Relaxed point defects in SnCuPt2 (P4/mmm)

Each is one defect in a periodic cell, named by the atoms that it adds and removes. Nearby atoms may have rearranged, and its site needn't be the most stable one. Unless it was free, the lattice is the bulk crystal's, which may come from another functional.

One Sn vacancy (Cu12Pt24Sn11), relaxed in r2SCAN:
47
Lattice="4.0105 -4.0105 -7.7338 -8.0209 4.0105 -3.8669 4.0105 8.0209 3.8669" pbc="T T T"
Pt -2.043 0.008 -9.674
Pt -4.014 1.977 -9.669
Sn -0.012 -0.009 -7.761
Cu 2.145 -2.147 -7.736
Cu -1.996 2.022 -7.739
Sn -4.023 3.997 -7.732
Sn 0.003 4.069 -7.73
Cu -1.866 6.149 -7.731
Pt -2.005 0 -5.8
Pt 1.991 -0.002 -5.812
Pt -4.021 1.994 -5.795
Pt -0.004 2.017 -5.808
Pt 4.022 1.981 -5.793
Pt -2.023 4.021 -5.808
Pt 2.021 4.011 -5.802
Pt 0.001 6.042 -5.798
Pt -1.972 8.019 -5.799
Cu 2.005 -2.005 -3.867
Cu -2.018 2.023 -3.863
Cu 2.022 2.018 -3.866
Sn -4.072 4.014 -3.867
Sn 0 4.01 -3.867
Sn 4.072 4.007 -3.867
Cu -2.022 6.003 -3.868
Cu 2.018 5.998 -3.87
Sn 0.002 8.014 -3.888
Sn -0.002 0.007 -3.846
Pt 1.972 0.002 -1.935
Pt -4.01 2.005 -1.933
Pt -0.001 1.979 -1.936
Pt 4.01 2.005 -1.933
Pt -2.021 4.01 -1.932
Pt 2.023 4 -1.926
Pt -4.022 6.04 -1.94
Pt 0.004 6.004 -1.925
Pt 4.021 6.027 -1.939
Pt -1.991 8.023 -1.922
Cu 1.866 1.872 -0.003
Sn -0.003 3.952 -0.004
Sn 4.023 4.024 -0.001
Cu -2.005 6.016 0
Cu 1.996 5.999 0.005
Sn 0.012 8.03 0.027
Cu -2.145 10.168 0.002
Pt 2.005 4.01 1.933
Pt 4.014 6.044 1.935
Pt 2.043 8.013 1.94
